Relaxed structures from a DFT study of the Al adatom on Al-terminated θ-CuAl2(001)

They can include metastable forms and reference structures, such as a clean host or a free molecule. Learned potentials proposed many of the starting structures, and made any amorphous part.

The clean face (16 Al and 8 Cu atoms), relaxed in r2SCAN with the first 8 atoms held:
24
Lattice="6.0017 0 0 0 6.0017 0 0 0 23" pbc="T T F"
Cu 0 0 6.5
Cu 3.001 3.001 6.5
Al 3.957 0.956 7.7
Al 0.956 2.045 7.7
Al 5.046 3.957 7.7
Al 2.045 5.046 7.7
Cu 0 0 8.9
Cu 3.001 3.001 8.9
Al 2.044 0.957 10.068
Al 5.045 2.044 10.068
Al 0.957 3.958 10.068
Al 3.958 5.045 10.068
Cu 0 0 11.306
Cu 3.001 3.001 11.306
Al 3.954 0.953 12.458
Al 0.953 2.048 12.458
Al 5.049 3.954 12.458
Al 2.048 5.049 12.458
Cu 0 0 13.762
Cu 3.001 3.001 13.762
Al 2.08 0.921 14.714
Al 5.081 2.08 14.714
Al 0.921 3.921 14.714
Al 3.921 5.081 14.714

A slab (64 Al and 32 Cu atoms), relaxed in r2SCAN with the first 32 atoms held:
96
Lattice="12.0034 0 0 0 12.0034 0 0 0 23" pbc="T T F"
Cu 0 0 6.5
Cu 6.002 0 6.5
Cu 3.001 3.001 6.5
Cu 9.002 3.001 6.5
Cu 0 6.002 6.5
Cu 6.002 6.002 6.5
Cu 3.001 9.002 6.5
Cu 9.002 9.002 6.5
Al 3.957 0.956 7.7
Al 9.958 0.956 7.7
Al 0.956 2.045 7.7
Al 6.957 2.045 7.7
Al 5.046 3.957 7.7
Al 11.048 3.957 7.7
Al 2.045 5.046 7.7
Al 8.047 5.046 7.7
Al 3.957 6.957 7.7
Al 9.958 6.957 7.7
Al 0.956 8.047 7.7
Al 6.957 8.047 7.7
Al 5.046 9.958 7.7
Al 11.048 9.958 7.7
Al 2.045 11.048 7.7
Al 8.047 11.048 7.7
Cu 0 0 8.9
Cu 6.002 0 8.9
Cu 3.001 3.001 8.9
Cu 9.002 3.001 8.9
Cu 0 6.002 8.9
Cu 6.002 6.002 8.9
Cu 3.001 9.002 8.9
Cu 9.002 9.002 8.9
Al 2.042 0.959 10.048
Al 8.043 0.959 10.048
Al 5.043 2.042 10.048
Al 11.044 2.042 10.048
Al 0.959 3.96 10.048
Al 6.961 3.96 10.048
Al 3.96 5.043 10.048
Al 9.962 5.043 10.048
Al 2.042 6.961 10.048
Al 8.043 6.961 10.048
Al 5.043 8.043 10.048
Al 11.044 8.043 10.048
Al 0.959 9.962 10.048
Al 6.961 9.962 10.048
Al 3.96 11.044 10.048
Al 9.962 11.044 10.048
Cu 0 0 11.31
Cu 6.002 0 11.31
Cu 3.001 3.001 11.31
Cu 9.002 3.001 11.31
Cu 0 6.002 11.31
Cu 6.002 6.002 11.31
Cu 3.001 9.002 11.31
Cu 9.002 9.002 11.31
Al 3.952 0.951 12.477
Al 9.954 0.951 12.477
Al 0.951 2.05 12.477
Al 6.953 2.05 12.477
Al 5.051 3.952 12.477
Al 11.053 3.952 12.477
Al 2.05 5.051 12.477
Al 8.052 5.051 12.477
Al 3.952 6.953 12.477
Al 9.954 6.953 12.477
Al 0.951 8.052 12.477
Al 6.953 8.052 12.477
Al 5.051 9.954 12.477
Al 11.053 9.954 12.477
Al 2.05 11.053 12.477
Al 8.052 11.053 12.477
Cu 0 0 13.765
Cu 6.002 0 13.765
Cu 3.001 3.001 13.765
Cu 9.002 3.001 13.765
Cu 0 6.002 13.765
Cu 6.002 6.002 13.765
Cu 3.001 9.002 13.765
Cu 9.002 9.002 13.765
Al 2.084 0.917 14.72
Al 8.085 0.917 14.72
Al 5.085 2.084 14.72
Al 11.086 2.084 14.72
Al 0.917 3.918 14.72
Al 6.919 3.918 14.72
Al 3.918 5.085 14.72
Al 9.92 5.085 14.72
Al 2.084 6.919 14.72
Al 8.085 6.919 14.72
Al 5.085 8.085 14.72
Al 11.086 8.085 14.72
Al 0.917 9.92 14.72
Al 6.919 9.92 14.72
Al 3.918 11.086 14.72
Al 9.92 11.086 14.72

A slab (65 Al and 32 Cu atoms), relaxed in r2SCAN with the first 32 atoms held:
97
Lattice="12.0034 0 0 0 12.0034 0 0 0 23" pbc="T T F"
Cu 0 0 6.5
Cu 6.002 0 6.5
Cu 3.001 3.001 6.5
Cu 9.002 3.001 6.5
Cu 0 6.002 6.5
Cu 6.002 6.002 6.5
Cu 3.001 9.002 6.5
Cu 9.002 9.002 6.5
Al 3.957 0.956 7.7
Al 9.958 0.956 7.7
Al 0.956 2.045 7.7
Al 6.957 2.045 7.7
Al 5.046 3.957 7.7
Al 11.048 3.957 7.7
Al 2.045 5.046 7.7
Al 8.047 5.046 7.7
Al 3.957 6.957 7.7
Al 9.958 6.957 7.7
Al 0.956 8.047 7.7
Al 6.957 8.047 7.7
Al 5.046 9.958 7.7
Al 11.048 9.958 7.7
Al 2.045 11.048 7.7
Al 8.047 11.048 7.7
Cu 0 0 8.9
Cu 6.002 0 8.9
Cu 3.001 3.001 8.9
Cu 9.002 3.001 8.9
Cu 0 6.002 8.9
Cu 6.002 6.002 8.9
Cu 3.001 9.002 8.9
Cu 9.002 9.002 8.9
Al 2.04 0.955 10.041
Al 8.043 0.957 10.048
Al 5.046 2.04 10.041
Al 0.955 3.962 10.041
Al 3.962 5.046 10.041
Al 9.962 5.045 10.048
Al 5.045 8.043 10.048
Al 0.957 9.962 10.048
Al 11.054 2.045 10.05
Al 6.952 3.957 10.05
Al 2.045 6.952 10.05
Al 8.039 6.959 10.052
Al 11.046 8.039 10.052
Al 6.959 9.966 10.052
Al 9.966 11.046 10.052
Al 3.957 11.054 10.05
Cu 0.003 0.006 11.316
Cu 5.996 0.003 11.316
Cu 3.001 3.001 11.283
Cu 9.003 3.001 11.295
Cu 0.006 5.999 11.316
Cu 5.999 5.996 11.317
Cu 3.001 9.002 11.296
Cu 9.002 9.002 11.306
Al 3.949 0.958 12.496
Al 9.957 0.959 12.473
Al 6.94 2.047 12.463
Al 0.958 2.053 12.496
Al 5.044 3.949 12.496
Al 11.065 3.954 12.463
Al 2.053 5.044 12.496
Al 8.048 5.042 12.473
Al 3.954 6.94 12.463
Al 9.955 6.942 12.477
Al 0.959 8.048 12.473
Al 6.942 8.05 12.478
Al 5.042 9.957 12.473
Al 11.063 9.956 12.477
Al 2.047 11.065 12.463
Al 8.05 11.063 12.478
Cu 3.001 3.001 13.658
Cu 9.003 3.001 13.748
Cu 3.001 9.002 13.748
Cu 0.005 0.016 13.777
Cu 5.985 0.005 13.776
Cu 0.016 5.997 13.776
Cu 5.997 5.986 13.777
Cu 9.002 9.002 13.76
Al 8.066 0.932 14.723
Al 11.111 2.142 14.671
Al 6.895 3.861 14.672
Al 9.939 5.069 14.723
Al 2.14 6.894 14.671
Al 8.096 6.904 14.71
Al 5.07 8.066 14.723
Al 11.101 8.096 14.71
Al 0.932 9.939 14.723
Al 6.905 9.909 14.71
Al 3.861 11.11 14.671
Al 9.909 11.101 14.71
Al 2.019 0.997 14.881
Al 5.005 2.019 14.88
Al 0.998 3.984 14.881
Al 3.983 5.005 14.88
Al 3.002 3.001 16.344

A slab (65 Al and 32 Cu atoms), relaxed in r2SCAN with the first 32 atoms held:
97
Lattice="12.0034 0 0 0 12.0034 0 0 0 23" pbc="T T F"
Cu 0 0 6.5
Cu 6.002 0 6.5
Cu 3.001 3.001 6.5
Cu 9.002 3.001 6.5
Cu 0 6.002 6.5
Cu 6.002 6.002 6.5
Cu 3.001 9.002 6.5
Cu 9.002 9.002 6.5
Al 3.957 0.956 7.7
Al 9.958 0.956 7.7
Al 0.956 2.045 7.7
Al 6.957 2.045 7.7
Al 5.046 3.957 7.7
Al 11.048 3.957 7.7
Al 2.045 5.046 7.7
Al 8.047 5.046 7.7
Al 3.957 6.957 7.7
Al 9.958 6.957 7.7
Al 0.956 8.047 7.7
Al 6.957 8.047 7.7
Al 5.046 9.958 7.7
Al 11.048 9.958 7.7
Al 2.045 11.048 7.7
Al 8.047 11.048 7.7
Cu 0 0 8.9
Cu 6.002 0 8.9
Cu 3.001 3.001 8.9
Cu 9.002 3.001 8.9
Cu 0 6.002 8.9
Cu 6.002 6.002 8.9
Cu 3.001 9.002 8.9
Cu 9.002 9.002 8.9
Al 8.027 0.976 10.046
Al 11.059 2.053 10.044
Al 9.943 5.048 10.034
Al 2.063 6.94 10.04
Al 11.043 8.038 10.042
Al 6.95 9.947 10.044
Al 0.965 9.963 10.042
Al 3.954 11.063 10.035
Al 9.953 11.053 10.044
Al 2.046 0.982 10.057
Al 5.042 2.059 10.057
Al 0.984 3.964 10.059
Al 6.943 3.96 10.057
Al 3.983 5.019 10.08
Al 8.021 6.956 10.057
Al 5.039 8.019 10.059
Cu 6.008 0.01 11.295
Cu 8.993 2.994 11.294
Cu 11.994 5.993 11.29
Cu 3.009 9.012 11.29
Cu 9.009 8.997 11.304
Cu 0.006 11.997 11.305
Cu 3.015 3.028 11.355
Cu 5.974 5.987 11.354
Al 11.043 3.929 12.433
Al 9.896 6.886 12.43
Al 0.985 8.018 12.44
Al 5.074 9.963 12.433
Al 2.116 11.11 12.43
Al 9.961 0.943 12.451
Al 4.018 1.036 12.505
Al 0.965 2.058 12.464
Al 6.906 2.097 12.496
Al 7.966 4.984 12.505
Al 2.041 5.069 12.508
Al 3.933 6.961 12.508
Al 6.945 8.038 12.464
Al 11.088 9.918 12.451
Al 8.06 11.045 12.452
Al 5.039 3.964 12.665
Cu 6.035 0.008 13.737
Cu 8.994 2.967 13.736
Cu 11.963 5.988 13.72
Cu 3.014 9.043 13.72
Cu 9.02 8.973 13.75
Cu 0.03 11.987 13.751
Cu 3.021 3.056 13.864
Cu 5.948 5.983 13.863
Al 2.092 0.904 14.685
Al 8.126 0.877 14.671
Al 11.047 2.019 14.72
Al 0.837 3.884 14.697
Al 9.981 5.023 14.712
Al 8.099 6.911 14.685
Al 11.089 8.069 14.664
Al 5.119 8.167 14.697
Al 0.934 9.917 14.664
Al 6.985 9.96 14.72
Al 3.979 11.024 14.712
Al 9.949 11.057 14.695
Al 3.589 5.416 14.86
Al 1.77 7.232 14.894
Al 4.757 1.593 15.076
Al 7.406 4.244 15.074
Al 5.114 3.883 16.167

A slab (65 Al and 32 Cu atoms), relaxed in r2SCAN with the first 32 atoms held:
97
Lattice="12.0034 0 0 0 12.0034 0 0 0 23" pbc="T T F"
Cu 0 0 6.5
Cu 6.002 0 6.5
Cu 3.001 3.001 6.5
Cu 9.002 3.001 6.5
Cu 0 6.002 6.5
Cu 6.002 6.002 6.5
Cu 3.001 9.002 6.5
Cu 9.002 9.002 6.5
Al 3.957 0.956 7.7
Al 9.958 0.956 7.7
Al 0.956 2.045 7.7
Al 6.957 2.045 7.7
Al 5.046 3.957 7.7
Al 11.048 3.957 7.7
Al 2.045 5.046 7.7
Al 8.047 5.046 7.7
Al 3.957 6.957 7.7
Al 9.958 6.957 7.7
Al 0.956 8.047 7.7
Al 6.957 8.047 7.7
Al 5.046 9.958 7.7
Al 11.048 9.958 7.7
Al 2.045 11.048 7.7
Al 8.047 11.048 7.7
Cu 0 0 8.9
Cu 6.002 0 8.9
Cu 3.001 3.001 8.9
Cu 9.002 3.001 8.9
Cu 0 6.002 8.9
Cu 6.002 6.002 8.9
Cu 3.001 9.002 8.9
Cu 9.002 9.002 8.9
Al 2.058 0.963 10.046
Al 11.057 2.053 10.034
Al 6.948 3.947 10.043
Al 9.961 5.043 10.042
Al 2.053 6.941 10.041
Al 8.044 6.96 10.042
Al 11.044 8.043 10.046
Al 5.054 8.056 10.034
Al 0.961 9.963 10.035
Al 3.964 11.06 10.047
Al 9.942 11.056 10.041
Al 8.024 0.962 10.051
Al 5.028 2.027 10.073
Al 0.984 3.959 10.069
Al 3.963 5.024 10.05
Al 6.96 9.987 10.069
Cu 9.013 3.003 11.297
Cu 6.004 6.013 11.296
Cu 12.002 6 11.308
Cu 2.996 9.004 11.285
Cu 9.001 9.001 11.307
Cu 0.002 11.998 11.285
Cu 5.986 0.03 11.364
Cu 3.031 2.985 11.364
Al 9.955 0.941 12.446
Al 11.088 3.922 12.443
Al 3.942 6.954 12.446
Al 6.922 8.088 12.442
Al 2.087 11.09 12.443
Al 0.988 2.035 12.456
Al 6.982 2.074 12.465
Al 5.075 3.982 12.465
Al 2.051 5.031 12.493
Al 8.02 5.019 12.472
Al 9.927 6.926 12.459
Al 0.937 8.048 12.452
Al 11.049 9.94 12.451
Al 5.035 9.991 12.456
Al 8.032 11.053 12.492
Al 3.975 0.975 12.651
Cu 9.043 2.997 13.739
Cu 5.997 6.043 13.738
Cu 2.971 8.987 13.713
Cu 11.987 11.974 13.713
Cu 11.994 5.984 13.762
Cu 8.985 8.993 13.761
Cu 5.982 0.086 13.89
Cu 3.086 2.981 13.891
Al 8.19 0.877 14.691
Al 11.09 2.04 14.702
Al 5.529 2.528 14.733
Al 0.923 3.886 14.716
Al 9.949 5.071 14.689
Al 3.879 5.189 14.691
Al 8.071 6.949 14.689
Al 2.015 6.968 14.735
Al 5.041 8.09 14.702
Al 11.085 8.084 14.698
Al 0.91 9.913 14.682
Al 6.887 9.925 14.716
Al 9.97 11.016 14.735
Al 1.897 0.935 14.759
Al 3.935 10.902 14.759
Al 7.338 4.339 15.018
Al 4.065 1.067 16.196

A slab (65 Al and 32 Cu atoms), relaxed in r2SCAN with the first 32 atoms held:
97
Lattice="12.0034 0 0 0 12.0034 0 0 0 23" pbc="T T F"
Cu 0 0 6.5
Cu 6.002 0 6.5
Cu 3.001 3.001 6.5
Cu 9.002 3.001 6.5
Cu 0 6.002 6.5
Cu 6.002 6.002 6.5
Cu 3.001 9.002 6.5
Cu 9.002 9.002 6.5
Al 3.957 0.956 7.7
Al 9.958 0.956 7.7
Al 0.956 2.045 7.7
Al 6.957 2.045 7.7
Al 5.046 3.957 7.7
Al 11.048 3.957 7.7
Al 2.045 5.046 7.7
Al 8.047 5.046 7.7
Al 3.957 6.957 7.7
Al 9.958 6.957 7.7
Al 0.956 8.047 7.7
Al 6.957 8.047 7.7
Al 5.046 9.958 7.7
Al 11.048 9.958 7.7
Al 2.045 11.048 7.7
Al 8.047 11.048 7.7
Cu 0 0 8.9
Cu 6.002 0 8.9
Cu 3.001 3.001 8.9
Cu 9.002 3.001 8.9
Cu 0 6.002 8.9
Cu 6.002 6.002 8.9
Cu 3.001 9.002 8.9
Cu 9.002 9.002 8.9
Al 2.057 0.963 10.046
Al 11.057 2.053 10.034
Al 6.948 3.947 10.043
Al 9.96 5.043 10.042
Al 2.054 6.941 10.041
Al 8.044 6.96 10.042
Al 11.044 8.043 10.046
Al 5.054 8.056 10.034
Al 0.961 9.964 10.035
Al 3.964 11.06 10.046
Al 9.942 11.056 10.041
Al 8.025 0.962 10.051
Al 5.028 2.027 10.073
Al 0.984 3.959 10.069
Al 3.963 5.024 10.051
Al 6.96 9.987 10.069
Cu 9.014 3.003 11.297
Cu 6.004 6.013 11.297
Cu 12.002 6 11.307
Cu 2.996 9.004 11.285
Cu 9.001 9.001 11.308
Cu 0.002 11.998 11.285
Cu 5.986 0.03 11.363
Cu 3.031 2.985 11.364
Al 9.955 0.941 12.446
Al 11.089 3.922 12.443
Al 3.941 6.954 12.446
Al 6.923 8.088 12.443
Al 2.088 11.089 12.443
Al 0.989 2.035 12.456
Al 6.982 2.074 12.465
Al 5.075 3.981 12.465
Al 2.05 5.031 12.492
Al 8.02 5.019 12.473
Al 9.927 6.926 12.458
Al 0.937 8.048 12.451
Al 11.049 9.94 12.452
Al 5.036 9.991 12.455
Al 8.032 11.053 12.492
Al 3.976 0.974 12.651
Cu 9.043 2.996 13.739
Cu 5.997 6.042 13.739
Cu 2.971 8.986 13.713
Cu 11.988 11.973 13.713
Cu 11.994 5.984 13.761
Cu 8.985 8.993 13.762
Cu 5.982 0.086 13.89
Cu 3.086 2.98 13.89
Al 8.19 0.877 14.691
Al 11.092 2.041 14.701
Al 5.529 2.529 14.734
Al 0.924 3.887 14.716
Al 9.95 5.07 14.689
Al 3.877 5.188 14.69
Al 8.072 6.948 14.688
Al 2.013 6.968 14.735
Al 5.041 8.09 14.701
Al 11.085 8.084 14.697
Al 0.91 9.912 14.682
Al 6.887 9.926 14.715
Al 9.97 11.016 14.735
Al 1.902 0.93 14.757
Al 3.939 10.897 14.761
Al 7.34 4.338 15.019
Al 4.07 1.063 16.195

A slab (65 Al and 32 Cu atoms), relaxed in r2SCAN with the first 32 atoms held:
97
Lattice="12.0034 0 0 0 12.0034 0 0 0 23" pbc="T T F"
Cu 0 0 6.5
Cu 6.002 0 6.5
Cu 3.001 3.001 6.5
Cu 9.002 3.001 6.5
Cu 0 6.002 6.5
Cu 6.002 6.002 6.5
Cu 3.001 9.002 6.5
Cu 9.002 9.002 6.5
Al 3.957 0.956 7.7
Al 9.958 0.956 7.7
Al 0.956 2.045 7.7
Al 6.957 2.045 7.7
Al 5.046 3.957 7.7
Al 11.048 3.957 7.7
Al 2.045 5.046 7.7
Al 8.047 5.046 7.7
Al 3.957 6.957 7.7
Al 9.958 6.957 7.7
Al 0.956 8.047 7.7
Al 6.957 8.047 7.7
Al 5.046 9.958 7.7
Al 11.048 9.958 7.7
Al 2.045 11.048 7.7
Al 8.047 11.048 7.7
Cu 0 0 8.9
Cu 6.002 0 8.9
Cu 3.001 3.001 8.9
Cu 9.002 3.001 8.9
Cu 0 6.002 8.9
Cu 6.002 6.002 8.9
Cu 3.001 9.002 8.9
Cu 9.002 9.002 8.9
Al 2.053 0.947 10.034
Al 8.043 0.959 10.046
Al 5.043 2.042 10.042
Al 11.056 2.061 10.041
Al 6.96 3.959 10.042
Al 3.947 5.055 10.043
Al 8.056 6.95 10.034
Al 11.06 8.039 10.047
Al 0.963 9.946 10.046
Al 6.942 9.95 10.041
Al 9.964 11.042 10.036
Al 0.962 3.979 10.051
Al 9.987 5.044 10.069
Al 2.027 6.976 10.073
Al 5.024 8.04 10.05
Al 3.959 11.019 10.069
Cu 6 0.002 11.308
Cu 3.003 2.99 11.297
Cu 9.001 3.003 11.307
Cu 6.013 6 11.297
Cu 9.005 9.008 11.286
Cu 11.998 12.002 11.285
Cu 0.03 6.018 11.363
Cu 2.986 8.973 11.363
Al 3.921 0.915 12.443
Al 0.94 2.049 12.446
Al 8.089 5.081 12.443
Al 6.955 8.062 12.447
Al 11.091 9.917 12.444
Al 9.94 0.955 12.452
Al 6.926 2.077 12.458
Al 5.019 3.984 12.472
Al 11.053 3.972 12.491
Al 2.074 5.021 12.465
Al 3.982 6.929 12.465
Al 9.992 6.968 12.457
Al 5.032 9.952 12.492
Al 2.035 11.015 12.455
Al 8.048 11.066 12.452
Al 0.976 8.03 12.651
Cu 11.973 0.017 13.713
Cu 2.997 2.96 13.739
Cu 6.043 6.006 13.738
Cu 8.988 9.033 13.714
Cu 5.984 0.01 13.761
Cu 8.992 3.019 13.761
Cu 0.086 6.022 13.889
Cu 2.982 8.917 13.889
Al 2.04 0.913 14.701
Al 8.084 0.919 14.697
Al 11.016 2.035 14.735
Al 5.072 2.055 14.688
Al 0.877 3.815 14.691
Al 6.949 3.933 14.689
Al 9.928 5.115 14.717
Al 2.525 6.477 14.735
Al 8.093 6.961 14.701
Al 5.189 8.125 14.691
Al 6.969 9.989 14.735
Al 3.886 11.08 14.714
Al 9.913 11.094 14.683
Al 10.908 8.075 14.756
Al 0.945 10.116 14.767
Al 4.337 4.667 15.016
Al 1.071 7.946 16.198

A slab (65 Al and 32 Cu atoms), relaxed in r2SCAN with the first 32 atoms held:
97
Lattice="12.0034 0 0 0 12.0034 0 0 0 23" pbc="T T F"
Cu 0 0 6.5
Cu 6.002 0 6.5
Cu 3.001 3.001 6.5
Cu 9.002 3.001 6.5
Cu 0 6.002 6.5
Cu 6.002 6.002 6.5
Cu 3.001 9.002 6.5
Cu 9.002 9.002 6.5
Al 3.957 0.956 7.7
Al 9.958 0.956 7.7
Al 0.956 2.045 7.7
Al 6.957 2.045 7.7
Al 5.046 3.957 7.7
Al 11.048 3.957 7.7
Al 2.045 5.046 7.7
Al 8.047 5.046 7.7
Al 3.957 6.957 7.7
Al 9.958 6.957 7.7
Al 0.956 8.047 7.7
Al 6.957 8.047 7.7
Al 5.046 9.958 7.7
Al 11.048 9.958 7.7
Al 2.045 11.048 7.7
Al 8.047 11.048 7.7
Cu 0 0 8.9
Cu 6.002 0 8.9
Cu 3.001 3.001 8.9
Cu 9.002 3.001 8.9
Cu 0 6.002 8.9
Cu 6.002 6.002 8.9
Cu 3.001 9.002 8.9
Cu 9.002 9.002 8.9
Al 8.041 0.961 10.036
Al 5.038 2.057 10.047
Al 11.064 2.053 10.041
Al 6.945 3.964 10.046
Al 9.95 5.054 10.034
Al 2.054 6.948 10.043
Al 5.04 8.025 10.05
Al 11.045 8.044 10.042
Al 6.949 9.943 10.041
Al 0.958 9.96 10.042
Al 9.962 11.044 10.046
Al 3.949 11.056 10.034
Al 2.043 0.984 10.069
Al 0.978 3.963 10.05
Al 3.975 5.028 10.073
Al 8.018 6.96 10.069
Cu 6.007 0.002 11.286
Cu 9.001 2.996 11.285
Cu 11.993 6.004 11.297
Cu 2.999 9.014 11.297
Cu 9.004 9.002 11.308
Cu 0.002 12.002 11.307
Cu 3.017 3.031 11.364
Cu 5.972 5.987 11.363
Al 6.917 2.089 12.444
Al 11.052 3.941 12.446
Al 9.918 6.923 12.443
Al 5.061 9.956 12.447
Al 2.08 11.089 12.443
Al 9.958 0.937 12.451
Al 3.966 0.989 12.457
Al 0.971 2.05 12.492
Al 8.015 5.036 12.454
Al 2.021 5.075 12.464
Al 3.928 6.983 12.464
Al 0.983 8.02 12.473
Al 6.952 8.033 12.492
Al 11.079 9.927 12.458
Al 8.066 11.05 12.452
Al 5.029 3.977 12.65
Cu 9.02 2.971 13.712
Cu 11.963 5.998 13.739
Cu 3.005 9.043 13.739
Cu 6.031 11.988 13.715
Cu 9.012 8.985 13.762
Cu 0.018 11.994 13.761
Cu 3.022 3.087 13.89
Cu 5.916 5.983 13.889
Al 2.114 0.925 14.717
Al 8.094 0.91 14.683
Al 11.037 2.013 14.735
Al 0.813 3.877 14.691
Al 9.916 5.041 14.701
Al 3.473 5.529 14.732
Al 8.08 6.887 14.714
Al 11.057 8.073 14.688
Al 5.124 8.191 14.691
Al 0.932 9.951 14.689
Al 6.988 9.97 14.735
Al 3.959 11.094 14.701
Al 9.921 11.085 14.697
Al 5.079 1.911 14.751
Al 7.116 3.948 14.766
Al 1.663 7.341 15.02
Al 4.944 4.077 16.193
